Relaxed crystal structures

MgF2 (I41/amd), relaxed in r2SCAN+rVV10:
{"group": "I4_1/amd", "origin": 1, "cell": {"a": 3.871, "c": 9.475}, "sites": [["Mg", "4a", 0, 0, 0], ["F", "8e", 0, 0, 0.2121]]}

MgF2 (I4/m), relaxed in r2SCAN+rVV10:
{"group": "I4/m", "cell": {"a": 10.223, "c": 3.041}, "sites": [["Mg", "8h", 0.35, 0.1672, 0], ["F", "8h", 0.158, 0.2079, 0], ["F", "8h", 0.5411, 0.159, 0]]}

MgF2 (C2/m), relaxed in r2SCAN+rVV10:
{"group": "C2/m", "cell": {"a": 62.527, "b": 3.032, "c": 9.151, "beta": 96.94}, "sites": [["Mg", "2a", 0, 0, 0], ["Mg", "2c", 0, 0, 0.5], ["Mg", "4i", 0.5373, 0, 0.2817], ["Mg", "4i", 0.5373, 0, 0.7798], ["Mg", "4i", 0.0742, 0, 0.0614], ["Mg", "4i", 0.075, 0, 0.5621], ["Mg", "4i", 0.6121, 0, 0.336], ["Mg", "4i", 0.6119, 0, 0.8483], ["Mg", "4i", 0.1507, 0, 0.1301], ["Mg", "4i", 0.1481, 0, 0.6228], ["Mg", "4i", 0.6863, 0, 0.8968], ["Mg", "4i", 0.2288, 0, 0.9658], ["F", "4i", 0.5144, 0, 0.1128], ["F", "4i", 0.5144, 0, 0.6122], ["F", "4i", 0.0515, 0, 0.1923], ["F", "4i", 0.0519, 0, 0.6914], ["F", "4i", 0.023, 0, 0.3706], ["F", "4i", 0.0228, 0, 0.8684], ["F", "4i", 0.5884, 0, 0.1745], ["F", "4i", 0.5895, 0, 0.6754], ["F", "4i", 0.5599, 0, 0.9487], ["F", "4i", 0.5606, 0, 0.4488], ["F", "4i", 0.1257, 0, 0.2486], ["F", "4i", 0.1263, 0, 0.7528], ["F", "4i", 0.0984, 0, 0.434], ["F", "4i", 0.0971, 0, 0.9312], ["F", "4i", 0.6633, 0, 0.2344], ["F", "4i", 0.6652, 0, 0.7124], ["F", "4i", 0.635, 0, 0.0082], ["F", "4i", 0.6361, 0, 0.5031], ["F", "4i", 0.1714, 0, 0.9766], ["F", "4i", 0.2024, 0, 0.8185], ["F", "4i", 0.7129, 0, 0.0423], ["F", "4i", 0.7447, 0, 0.8881]]}

MgF2 (C2/m), relaxed in r2SCAN+rVV10:
{"group": "C2/m", "cell": {"a": 71.238, "b": 3.033, "c": 9.168, "beta": 91.35}, "sites": [["Mg", "2a", 0, 0, 0], ["Mg", "2c", 0, 0, 0.5], ["Mg", "4i", 0.5325, 0, 0.7559], ["Mg", "4i", 0.5324, 0, 0.2559], ["Mg", "4i", 0.065, 0, 0.5108], ["Mg", "4i", 0.0649, 0, 0.0131], ["Mg", "4i", 0.597, 0, 0.7676], ["Mg", "4i", 0.5978, 0, 0.2677], ["Mg", "4i", 0.13, 0, 0.5303], ["Mg", "4i", 0.1298, 0, 0.0178], ["Mg", "4i", 0.6636, 0, 0.7743], ["Mg", "4i", 0.6613, 0, 0.2788], ["Mg", "4i", 0.1946, 0, 0.0424], ["Mg", "4i", 0.7316, 0, 0.0139], ["F", "4i", 0.5127, 0, 0.1019], ["F", "4i", 0.5127, 0, 0.6019], ["F", "4i", 0.0198, 0, 0.8531], ["F", "4i", 0.0198, 0, 0.3533], ["F", "4i", 0.0452, 0, 0.6581], ["F", "4i", 0.0451, 0, 0.159], ["F", "4i", 0.5774, 0, 0.6135], ["F", "4i", 0.5777, 0, 0.1149], ["F", "4i", 0.5523, 0, 0.4087], ["F", "4i", 0.5522, 0, 0.9109], ["F", "4i", 0.1095, 0, 0.6693], ["F", "4i", 0.1104, 0, 0.1693], ["F", "4i", 0.0845, 0, 0.8654], ["F", "4i", 0.0851, 0, 0.366], ["F", "4i", 0.6419, 0, 0.6303], ["F", "4i", 0.6425, 0, 0.127], ["F", "4i", 0.618, 0, 0.4194], ["F", "4i", 0.6168, 0, 0.9211], ["F", "4i", 0.1747, 0, 0.6832], ["F", "4i", 0.1763, 0, 0.2064], ["F", "4i", 0.1498, 0, 0.8799], ["F", "4i", 0.1509, 0, 0.3864], ["F", "4i", 0.6815, 0, 0.9486], ["F", "4i", 0.7086, 0, 0.1359], ["F", "4i", 0.2176, 0, 0.9224], ["F", "4i", 0.2455, 0, 0.1067]]}
